Relaxed crystal structures

VTe5 (Cmcm), relaxed in r2SCAN:
{"group": "Cmcm", "cell": {"a": 3.957, "b": 14.951, "c": 13.529}, "sites": [["V", "4c", 0, 0.1881, 0.25], ["Te", "4c", 0, 0.8248, 0.25], ["Te", "8f", 0, 0.2869, 0.0703], ["Te", "8f", 0, 0.42, 0.6517]]}
